Relaxed surfaces of Ni2Te3O8 (C2/c)

Miller indices refer to the conventional cell with roughly a = 12.4 Å, b = 5.2 Å, c = 11.4 Å, beta = 98.5°. A slab's termination, or an adsorbate's site, needn't be the most stable one. Unless it was free, the lattice is the bulk crystal's, which may come from another functional.

A (111) slab with CO added as an adsorbate (1 C, 16 Ni, 65 O and 24 Te atoms, net moment 2 μB), relaxed in r2SCAN with the first 62 atoms held:
106
Lattice="12.5964 0 0 -0.4616 13.4495 0 0 0 22.3158" pbc="T T F"
Te 4.824 5.024 5.867
O 6.058 6.634 5.92
Te 4.593 11.749 5.867
O 5.827 13.359 5.92
O 3.403 3.388 5.967
O 3.172 10.113 5.967
O 3.333 6.137 6.148
O 3.102 12.861 6.148
Ni 3.566 1.345 6.252
Ni 3.335 8.07 6.252
O 11.523 1.382 6.647
O 7.75 2.039 6.6
O 11.292 8.107 6.647
O 7.52 8.763 6.6
Ni 9.688 1.634 6.896
O 1.764 1.76 6.907
Ni 9.457 8.359 6.896
O 1.534 8.485 6.907
Te 1.845 3.674 7.13
Te 1.614 10.399 7.13
O 4.993 1.781 7.444
O 4.762 8.506 7.444
Te 6.634 0.823 7.582
O 5.351 4.679 7.644
Te 6.403 7.548 7.582
O 5.12 11.404 7.644
O 9.188 0.063 7.907
Te 7.914 3.966 7.862
O 8.957 6.788 7.907
Te 7.683 10.691 7.862
O 9.645 3.205 8.048
O 9.414 9.93 8.048
Te -0.019 1.089 8.155
Te -0.25 7.813 8.155
O 0.191 3.002 8.555
O -0.039 9.727 8.555
O 2.853 3.657 8.717
O 2.622 10.382 8.717
Ni 4.857 3.184 8.877
Ni 4.627 9.909 8.877
O 6.974 2.73 9.007
O 6.743 9.454 9.007
O 11.11 1.314 9.497
O 10.879 8.039 9.497
Ni 10.89 3.374 9.602
O 8.046 4.964 9.553
O 10.843 5.371 9.569
Ni 10.659 10.099 9.602
O 7.816 11.688 9.553
O 10.613 12.096 9.569
Te 9.417 6.569 9.725
Te 9.186 13.294 9.725
Te 2.949 0.156 10.091
Te 2.718 6.881 10.091
O 1.522 1.354 10.247
Ni 1.476 3.351 10.214
O 1.291 8.079 10.247
Ni 1.245 10.075 10.214
O 4.319 1.761 10.263
O 1.256 5.41 10.319
O 4.088 8.486 10.263
O 1.025 12.135 10.319
O 5.386 4.005 10.796
O 5.151 10.741 10.806
Ni 7.507 3.558 10.936
Ni 7.267 10.268 10.945
O 9.511 3.072 11.097
O 9.29 9.823 11.104
O 12.174 3.724 11.262
O 11.962 10.474 11.298
Te 12.166 12.4 11.623
Te 12.384 5.638 11.66
O 2.468 10.272 11.738
O 2.719 3.525 11.765
O 3.176 6.666 11.91
Te 4.159 9.519 11.938
O 2.951 13.336 11.908
Te 4.456 2.777 11.953
O 7.007 2.076 12.163
Te 5.73 5.927 12.232
O 6.804 8.757 12.161
Te 5.497 12.666 12.184
O 7.374 4.971 12.361
O 7.117 11.678 12.375
Te 10.514 3.059 12.688
Te 10.292 9.809 12.697
O 10.598 4.973 12.905
Ni 2.676 5.095 12.919
O 10.376 11.719 12.932
O 0.655 12.311 13.143
O 4.619 4.692 13.205
O 0.841 5.346 13.17
O 4.367 11.485 13.197
Ni 2.489 11.958 13.163
Ni 8.797 5.395 13.566
Ni 8.557 12.12 13.555
O 9.014 0.604 13.657
O 8.8 7.323 13.697
O 8.954 3.352 13.845
O 8.724 10.085 13.848
O 6.281 0.132 13.854
Te 7.527 1.721 13.941
O 6.067 6.827 13.898
Te 7.305 8.44 13.944
C 2.223 11.273 14.783
O 2.008 10.867 15.82

A (111) slab with H2O added as an adsorbate (2 H, 16 Ni, 65 O and 24 Te atoms), relaxed in r2SCAN with the first 62 atoms held:
107
Lattice="12.5964 0 0 -0.4616 13.4495 0 0 0 22.3158" pbc="T T F"
Te 4.824 5.024 5.867
O 6.058 6.634 5.92
Te 4.593 11.749 5.867
O 5.827 13.359 5.92
O 3.403 3.388 5.967
O 3.172 10.113 5.967
O 3.333 6.137 6.148
O 3.102 12.861 6.148
Ni 3.566 1.345 6.252
Ni 3.335 8.07 6.252
O 11.523 1.382 6.647
O 7.75 2.039 6.6
O 11.292 8.107 6.647
O 7.52 8.763 6.6
Ni 9.688 1.634 6.896
O 1.764 1.76 6.907
Ni 9.457 8.359 6.896
O 1.534 8.485 6.907
Te 1.845 3.674 7.13
Te 1.614 10.399 7.13
O 4.993 1.781 7.444
O 4.762 8.506 7.444
Te 6.634 0.823 7.582
O 5.351 4.679 7.644
Te 6.403 7.548 7.582
O 5.12 11.404 7.644
O 9.188 0.063 7.907
Te 7.914 3.966 7.862
O 8.957 6.788 7.907
Te 7.683 10.691 7.862
O 9.645 3.205 8.048
O 9.414 9.93 8.048
Te -0.019 1.089 8.155
Te -0.25 7.813 8.155
O 0.191 3.002 8.555
O -0.039 9.727 8.555
O 2.853 3.657 8.717
O 2.622 10.382 8.717
Ni 4.857 3.184 8.877
Ni 4.627 9.909 8.877
O 6.974 2.73 9.007
O 6.743 9.454 9.007
O 11.11 1.314 9.497
O 10.879 8.039 9.497
Ni 10.89 3.374 9.602
O 8.046 4.964 9.553
O 10.843 5.371 9.569
Ni 10.659 10.099 9.602
O 7.816 11.688 9.553
O 10.613 12.096 9.569
Te 9.417 6.569 9.725
Te 9.186 13.294 9.725
Te 2.949 0.156 10.091
Te 2.718 6.881 10.091
O 1.522 1.354 10.247
Ni 1.476 3.351 10.214
O 1.291 8.079 10.247
Ni 1.245 10.075 10.214
O 4.319 1.761 10.263
O 1.256 5.41 10.319
O 4.088 8.486 10.263
O 1.025 12.135 10.319
O 5.381 4.002 10.801
O 5.166 10.716 10.792
Ni 7.499 3.548 10.93
Ni 7.286 10.26 10.938
O 9.502 3.072 11.094
O 9.286 9.793 11.1
O 12.166 3.719 11.267
O 11.941 10.45 11.271
Te 12.385 5.631 11.659
Te 12.164 12.37 11.665
O 2.713 3.51 11.775
O 2.484 10.289 11.78
Te 4.452 2.761 11.946
O 3.175 6.655 11.909
O 2.978 13.38 11.899
Te 4.198 9.501 11.958
O 7.01 2.039 12.144
Te 5.725 5.915 12.239
O 6.793 8.769 12.176
Te 5.503 12.608 12.16
O 7.361 4.944 12.371
O 7.162 11.696 12.353
Te 10.498 3.051 12.686
Te 10.299 9.782 12.684
O 10.581 4.957 12.922
Ni 2.675 5.088 12.918
O 10.364 11.692 12.92
Ni 2.491 11.854 13.044
O 4.611 4.691 13.216
O 0.838 5.335 13.17
O 4.464 11.362 13.181
O 0.6 12.115 13.179
Ni 8.779 5.378 13.572
Ni 8.566 12.086 13.578
O 8.957 0.563 13.716
O 8.798 7.306 13.687
O 6.167 0.134 13.841
O 8.93 3.318 13.847
Te 7.489 1.708 13.934
O 6.075 6.816 13.903
O 8.733 10.057 13.851
Te 7.312 8.431 13.953
H 3.803 13.289 14.648
H 2.786 0.338 14.727
O 2.878 13 14.749

A (111) slab with H2O added as an adsorbate (2 H, 16 Ni, 65 O and 24 Te atoms), relaxed in r2SCAN with the first 62 atoms held:
107
Lattice="12.5964 0 0 -0.4616 13.4495 0 0 0 22.3158" pbc="T T F"
Te 4.824 5.024 5.867
O 6.058 6.634 5.92
Te 4.593 11.749 5.867
O 5.827 13.359 5.92
O 3.403 3.388 5.967
O 3.172 10.113 5.967
O 3.333 6.137 6.148
O 3.102 12.861 6.148
Ni 3.566 1.345 6.252
Ni 3.335 8.07 6.252
O 11.523 1.382 6.647
O 7.75 2.039 6.6
O 11.292 8.107 6.647
O 7.52 8.763 6.6
Ni 9.688 1.634 6.896
O 1.764 1.76 6.907
Ni 9.457 8.359 6.896
O 1.534 8.485 6.907
Te 1.845 3.674 7.13
Te 1.614 10.399 7.13
O 4.993 1.781 7.444
O 4.762 8.506 7.444
Te 6.634 0.823 7.582
O 5.351 4.679 7.644
Te 6.403 7.548 7.582
O 5.12 11.404 7.644
O 9.188 0.063 7.907
Te 7.914 3.966 7.862
O 8.957 6.788 7.907
Te 7.683 10.691 7.862
O 9.645 3.205 8.048
O 9.414 9.93 8.048
Te -0.019 1.089 8.155
Te -0.25 7.813 8.155
O 0.191 3.002 8.555
O -0.039 9.727 8.555
O 2.853 3.657 8.717
O 2.622 10.382 8.717
Ni 4.857 3.184 8.877
Ni 4.627 9.909 8.877
O 6.974 2.73 9.007
O 6.743 9.454 9.007
O 11.11 1.314 9.497
O 10.879 8.039 9.497
Ni 10.89 3.374 9.602
O 8.046 4.964 9.553
O 10.843 5.371 9.569
Ni 10.659 10.099 9.602
O 7.816 11.688 9.553
O 10.613 12.096 9.569
Te 9.417 6.569 9.725
Te 9.186 13.294 9.725
Te 2.949 0.156 10.091
Te 2.718 6.881 10.091
O 1.522 1.354 10.247
Ni 1.476 3.351 10.214
O 1.291 8.079 10.247
Ni 1.245 10.075 10.214
O 4.319 1.761 10.263
O 1.256 5.41 10.319
O 4.088 8.486 10.263
O 1.025 12.135 10.319
O 5.384 3.995 10.81
O 5.167 10.718 10.793
Ni 7.5 3.542 10.933
Ni 7.286 10.255 10.936
O 9.505 3.072 11.095
O 9.284 9.787 11.098
O 12.167 3.721 11.268
O 11.937 10.442 11.262
Te 12.385 5.634 11.657
Te 12.169 12.356 11.676
O 2.715 3.516 11.769
O 2.485 10.299 11.781
O 3.175 6.654 11.908
O 2.991 13.379 11.892
Te 4.445 2.753 11.952
Te 4.195 9.505 11.957
O 7.021 2.026 12.147
Te 5.723 5.903 12.237
O 6.793 8.763 12.171
Te 5.515 12.608 12.156
O 7.36 4.933 12.377
O 7.166 11.684 12.355
Te 10.507 3.049 12.684
Te 10.298 9.771 12.681
O 10.584 4.956 12.924
Ni 2.674 5.087 12.92
O 10.367 11.681 12.92
Ni 2.489 11.878 13.04
O 4.608 4.688 13.221
O 0.838 5.345 13.169
O 4.46 11.373 13.18
O 0.598 12.055 13.188
Ni 8.782 5.371 13.571
Ni 8.571 12.08 13.578
O 8.969 0.556 13.723
O 8.797 7.3 13.686
O 6.189 0.117 13.847
O 8.938 3.312 13.849
Te 7.501 1.705 13.937
O 6.071 6.813 13.9
Te 7.31 8.423 13.949
O 8.736 10.048 13.852
O 2.925 13.172 14.68
H 3.898 13.251 14.65
H 2.701 12.867 15.563

A (111) slab with H2O added as an adsorbate (2 H, 16 Ni, 65 O and 24 Te atoms), relaxed in r2SCAN with the first 62 atoms held:
107
Lattice="12.5964 0 0 -0.4616 13.4495 0 0 0 22.3158" pbc="T T F"
Te 4.824 5.024 5.867
O 6.058 6.634 5.92
Te 4.593 11.749 5.867
O 5.827 13.359 5.92
O 3.403 3.388 5.967
O 3.172 10.113 5.967
O 3.333 6.137 6.148
O 3.102 12.861 6.148
Ni 3.566 1.345 6.252
Ni 3.335 8.07 6.252
O 11.523 1.382 6.647
O 7.75 2.039 6.6
O 11.292 8.107 6.647
O 7.52 8.763 6.6
Ni 9.688 1.634 6.896
O 1.764 1.76 6.907
Ni 9.457 8.359 6.896
O 1.534 8.485 6.907
Te 1.845 3.674 7.13
Te 1.614 10.399 7.13
O 4.993 1.781 7.444
O 4.762 8.506 7.444
Te 6.634 0.823 7.582
O 5.351 4.679 7.644
Te 6.403 7.548 7.582
O 5.12 11.404 7.644
O 9.188 0.063 7.907
Te 7.914 3.966 7.862
O 8.957 6.788 7.907
Te 7.683 10.691 7.862
O 9.645 3.205 8.048
O 9.414 9.93 8.048
Te -0.019 1.089 8.155
Te -0.25 7.813 8.155
O 0.191 3.002 8.555
O -0.039 9.727 8.555
O 2.853 3.657 8.717
O 2.622 10.382 8.717
Ni 4.857 3.184 8.877
Ni 4.627 9.909 8.877
O 6.974 2.73 9.007
O 6.743 9.454 9.007
O 11.11 1.314 9.497
O 10.879 8.039 9.497
Ni 10.89 3.374 9.602
O 8.046 4.964 9.553
O 10.843 5.371 9.569
Ni 10.659 10.099 9.602
O 7.816 11.688 9.553
O 10.613 12.096 9.569
Te 9.417 6.569 9.725
Te 9.186 13.294 9.725
Te 2.949 0.156 10.091
Te 2.718 6.881 10.091
O 1.522 1.354 10.247
Ni 1.476 3.351 10.214
O 1.291 8.079 10.247
Ni 1.245 10.075 10.214
O 4.319 1.761 10.263
O 1.256 5.41 10.319
O 4.088 8.486 10.263
O 1.025 12.135 10.319
O 5.378 3.995 10.804
O 5.161 10.719 10.807
Ni 7.52 3.539 10.938
Ni 7.278 10.267 10.94
O 9.519 3.07 11.098
O 9.285 9.798 11.1
O 12.188 3.716 11.256
O 11.955 10.456 11.274
Te 12.138 12.376 11.643
Te 12.379 5.629 11.666
O 2.7 3.47 11.806
O 2.489 10.247 11.769
O 3.186 6.646 11.905
O 2.938 13.401 11.914
Te 4.466 2.752 11.959
Te 4.223 9.485 11.953
O 7.014 2.047 12.17
Te 5.732 5.899 12.227
O 6.782 8.772 12.171
Te 5.507 12.631 12.24
O 7.372 4.94 12.369
O 7.146 11.67 12.373
Te 10.536 3.022 12.687
Te 10.289 9.776 12.691
H 1.371 2.054 12.865
O 10.616 4.943 12.911
Ni 2.677 5.079 12.923
O 10.375 11.689 12.917
Ni 2.453 11.819 12.913
O 4.617 4.676 13.206
O 0.847 5.35 13.168
O 4.384 11.412 13.213
O 0.621 12.149 13.161
O 0.782 1.663 13.524
H 1.081 0.748 13.624
Ni 8.812 5.365 13.552
Ni 8.572 12.107 13.569
O 9.029 0.588 13.666
O 8.8 7.303 13.653
O 8.963 3.329 13.841
O 8.733 10.059 13.85
O 6.307 0.094 13.896
O 6.067 6.814 13.889
Te 7.312 8.415 13.946
Te 7.549 1.711 13.95

A (111) slab (16 Ni, 64 O and 24 Te atoms), relaxed in r2SCAN with the first 62 atoms held:
104
Lattice="12.5964 0 0 -0.4616 13.4495 0 0 0 22.3158" pbc="T T F"
Te 4.824 5.024 5.867
O 6.058 6.634 5.92
Te 4.593 11.749 5.867
O 5.827 13.359 5.92
O 3.403 3.388 5.967
O 3.172 10.113 5.967
O 3.333 6.137 6.148
O 3.102 12.861 6.148
Ni 3.566 1.345 6.252
Ni 3.335 8.07 6.252
O 11.523 1.382 6.647
O 7.75 2.039 6.6
O 11.292 8.107 6.647
O 7.52 8.763 6.6
Ni 9.688 1.634 6.896
O 1.764 1.76 6.907
Ni 9.457 8.359 6.896
O 1.534 8.485 6.907
Te 1.845 3.674 7.13
Te 1.614 10.399 7.13
O 4.993 1.781 7.444
O 4.762 8.506 7.444
Te 6.634 0.823 7.582
O 5.351 4.679 7.644
Te 6.403 7.548 7.582
O 5.12 11.404 7.644
O 9.188 0.063 7.907
Te 7.914 3.966 7.862
O 8.957 6.788 7.907
Te 7.683 10.691 7.862
O 9.645 3.205 8.048
O 9.414 9.93 8.048
Te -0.019 1.089 8.155
Te -0.25 7.813 8.155
O 0.191 3.002 8.555
O -0.039 9.727 8.555
O 2.853 3.657 8.717
O 2.622 10.382 8.717
Ni 4.857 3.184 8.877
Ni 4.627 9.909 8.877
O 6.974 2.73 9.007
O 6.743 9.454 9.007
O 11.11 1.314 9.497
O 10.879 8.039 9.497
Ni 10.89 3.374 9.602
O 8.046 4.964 9.553
O 10.843 5.371 9.569
Ni 10.659 10.099 9.602
O 7.816 11.688 9.553
O 10.613 12.096 9.569
Te 9.417 6.569 9.725
Te 9.186 13.294 9.725
Te 2.949 0.156 10.091
Te 2.718 6.881 10.091
O 1.522 1.354 10.247
Ni 1.476 3.351 10.214
O 1.291 8.079 10.247
Ni 1.245 10.075 10.214
O 4.319 1.761 10.263
O 1.256 5.41 10.319
O 4.088 8.486 10.263
O 1.025 12.135 10.319
O 5.39 3.996 10.807
O 5.161 10.721 10.81
Ni 7.508 3.542 10.938
Ni 7.276 10.269 10.94
O 9.513 3.07 11.098
O 9.281 9.796 11.099
O 12.174 3.723 11.262
O 11.943 10.449 11.263
Te 12.385 5.637 11.662
Te 12.154 12.362 11.661
O 2.721 3.518 11.769
O 2.489 10.243 11.768
O 3.178 6.661 11.908
O 2.947 13.386 11.909
Te 4.454 2.759 11.954
Te 4.221 9.483 11.953
O 7.016 2.045 12.165
Te 5.732 5.905 12.234
O 6.782 8.774 12.174
Te 5.498 12.63 12.231
O 7.373 4.946 12.37
O 7.14 11.675 12.373
Te 10.518 3.052 12.687
Te 10.288 9.779 12.687
O 10.601 4.966 12.91
Ni 2.678 5.09 12.919
O 10.369 11.693 12.91
Ni 2.448 11.815 12.919
O 4.617 4.687 13.215
O 0.843 5.344 13.169
O 4.384 11.414 13.216
O 0.613 12.071 13.17
Ni 8.798 5.383 13.565
Ni 8.567 12.108 13.567
O 9.024 0.591 13.674
O 8.798 7.317 13.669
O 8.959 3.339 13.848
O 8.73 10.065 13.849
O 6.297 0.1 13.89
Te 7.534 1.706 13.946
O 6.075 6.818 13.896
Te 7.308 8.43 13.952

A (111) slab (16 Ni, 64 O and 24 Te atoms), relaxed in HSE06+D4 with the first 62 atoms held:
104
Lattice="12.5964 0 0 -0.4616 13.4495 0 0 0 22.3158" pbc="T T F"
Te 4.824 5.024 5.867
O 6.058 6.634 5.92
Te 4.593 11.749 5.867
O 5.827 13.359 5.92
O 3.403 3.388 5.967
O 3.172 10.113 5.967
O 3.333 6.137 6.148
O 3.102 12.861 6.148
Ni 3.566 1.345 6.252
Ni 3.335 8.07 6.252
O 11.523 1.382 6.647
O 7.75 2.039 6.6
O 11.292 8.107 6.647
O 7.52 8.763 6.6
Ni 9.688 1.634 6.896
O 1.764 1.76 6.907
Ni 9.457 8.359 6.896
O 1.534 8.485 6.907
Te 1.845 3.674 7.13
Te 1.614 10.399 7.13
O 4.993 1.781 7.444
O 4.762 8.506 7.444
Te 6.634 0.823 7.582
O 5.351 4.679 7.644
Te 6.403 7.548 7.582
O 5.12 11.404 7.644
O 9.188 0.063 7.907
Te 7.914 3.966 7.862
O 8.957 6.788 7.907
Te 7.683 10.691 7.862
O 9.645 3.205 8.048
O 9.414 9.93 8.048
Te -0.019 1.089 8.155
Te -0.25 7.813 8.155
O 0.191 3.002 8.555
O -0.039 9.727 8.555
O 2.853 3.657 8.717
O 2.622 10.382 8.717
Ni 4.857 3.184 8.877
Ni 4.627 9.909 8.877
O 6.974 2.73 9.007
O 6.743 9.454 9.007
O 11.11 1.314 9.497
O 10.879 8.039 9.497
Ni 10.89 3.374 9.602
O 8.046 4.964 9.553
O 10.843 5.371 9.569
Ni 10.659 10.099 9.602
O 7.816 11.688 9.553
O 10.613 12.096 9.569
Te 9.417 6.569 9.725
Te 9.186 13.294 9.725
Te 2.949 0.156 10.091
Te 2.718 6.881 10.091
O 1.522 1.354 10.247
Ni 1.476 3.351 10.214
O 1.291 8.079 10.247
Ni 1.245 10.075 10.214
O 4.319 1.761 10.263
O 1.256 5.41 10.319
O 4.088 8.486 10.263
O 1.025 12.135 10.319
O 5.368 4.001 10.801
O 5.137 10.726 10.801
Ni 7.513 3.53 10.918
Ni 7.282 10.255 10.918
O 9.522 3.05 11.093
O 9.291 9.775 11.093
O 12.175 3.73 11.263
O 11.944 10.455 11.263
Te 12.385 5.625 11.64
Te 12.154 12.35 11.64
O 2.728 3.5 11.77
O 2.498 10.224 11.77
Te 4.451 2.759 11.928
O 3.191 6.663 11.886
Te 4.22 9.484 11.928
O 2.96 13.387 11.886
O 7.012 2.024 12.126
O 6.781 8.749 12.126
Te 5.725 5.886 12.207
Te 5.495 12.61 12.207
O 7.357 4.947 12.344
O 7.126 11.672 12.344
Te 10.518 3.054 12.668
Te 10.287 9.778 12.668
O 10.606 4.951 12.88
Ni 2.677 5.091 12.895
O 10.375 11.675 12.88
Ni 2.446 11.815 12.895
O 0.837 5.361 13.142
O 0.606 12.086 13.142
O 4.626 4.686 13.19
O 4.395 11.411 13.19
Ni 8.8 5.38 13.513
Ni 8.569 12.105 13.513
O 9.026 0.593 13.614
O 8.795 7.317 13.614
O 6.311 0.094 13.844
O 8.954 3.321 13.8
O 6.08 6.819 13.844
O 8.723 10.046 13.8
Te 7.54 1.692 13.885
Te 7.309 8.417 13.885

A (111) slab with H2O added as an adsorbate (2 H, 16 Ni, 65 O and 24 Te atoms), relaxed in HSE06+D4 with the first 62 atoms held:
107
Lattice="12.5964 0 0 -0.4616 13.4495 0 0 0 22.3158" pbc="T T F"
Te 4.824 5.024 5.867
O 6.058 6.634 5.92
Te 4.593 11.749 5.867
O 5.827 13.359 5.92
O 3.403 3.388 5.967
O 3.172 10.113 5.967
O 3.333 6.137 6.148
O 3.102 12.861 6.148
Ni 3.566 1.345 6.252
Ni 3.335 8.07 6.252
O 11.523 1.382 6.647
O 7.75 2.039 6.6
O 11.292 8.107 6.647
O 7.52 8.763 6.6
Ni 9.688 1.634 6.896
O 1.764 1.76 6.907
Ni 9.457 8.359 6.896
O 1.534 8.485 6.907
Te 1.845 3.674 7.13
Te 1.614 10.399 7.13
O 4.993 1.781 7.444
O 4.762 8.506 7.444
Te 6.634 0.823 7.582
O 5.351 4.679 7.644
Te 6.403 7.548 7.582
O 5.12 11.404 7.644
O 9.188 0.063 7.907
Te 7.914 3.966 7.862
O 8.957 6.788 7.907
Te 7.683 10.691 7.862
O 9.645 3.205 8.048
O 9.414 9.93 8.048
Te -0.019 1.089 8.155
Te -0.25 7.813 8.155
O 0.191 3.002 8.555
O -0.039 9.727 8.555
O 2.853 3.657 8.717
O 2.622 10.382 8.717
Ni 4.857 3.184 8.877
Ni 4.627 9.909 8.877
O 6.974 2.73 9.007
O 6.743 9.454 9.007
O 11.11 1.314 9.497
O 10.879 8.039 9.497
Ni 10.89 3.374 9.602
O 8.046 4.964 9.553
O 10.843 5.371 9.569
Ni 10.659 10.099 9.602
O 7.816 11.688 9.553
O 10.613 12.096 9.569
Te 9.417 6.569 9.725
Te 9.186 13.294 9.725
Te 2.949 0.156 10.091
Te 2.718 6.881 10.091
O 1.522 1.354 10.247
Ni 1.476 3.351 10.214
O 1.291 8.079 10.247
Ni 1.245 10.075 10.214
O 4.319 1.761 10.263
O 1.256 5.41 10.319
O 4.088 8.486 10.263
O 1.025 12.135 10.319
O 5.358 4.006 10.794
O 5.145 10.72 10.783
Ni 7.5 3.537 10.91
Ni 7.288 10.248 10.918
O 9.508 3.053 11.088
O 9.293 9.776 11.095
O 12.164 3.725 11.27
O 11.939 10.457 11.272
Te 12.385 5.619 11.635
Te 12.166 12.358 11.643
O 2.72 3.487 11.78
O 2.491 10.268 11.781
Te 4.452 2.762 11.922
O 3.185 6.656 11.886
Te 4.199 9.504 11.934
O 2.986 13.379 11.874
O 7.004 2.016 12.098
O 6.787 8.749 12.133
Te 5.495 12.594 12.126
Te 5.716 5.901 12.213
O 7.342 4.948 12.344
O 7.143 11.703 12.322
Te 10.49 3.055 12.668
Te 10.293 9.789 12.666
O 10.579 4.944 12.893
Ni 2.673 5.087 12.892
O 10.363 11.682 12.89
Ni 2.49 11.854 13.025
O 0.832 5.353 13.142
O 4.47 11.361 13.147
O 4.62 4.688 13.189
O 0.595 12.123 13.152
Ni 8.776 5.38 13.524
Ni 8.561 12.087 13.531
O 8.787 7.312 13.636
O 8.945 0.567 13.67
O 6.168 0.136 13.788
O 8.917 3.302 13.801
O 8.721 10.043 13.804
Te 7.48 1.698 13.873
O 6.074 6.822 13.852
Te 7.307 8.423 13.894
H 3.828 13.303 14.613
H 2.818 0.358 14.709
O 2.904 13.02 14.723
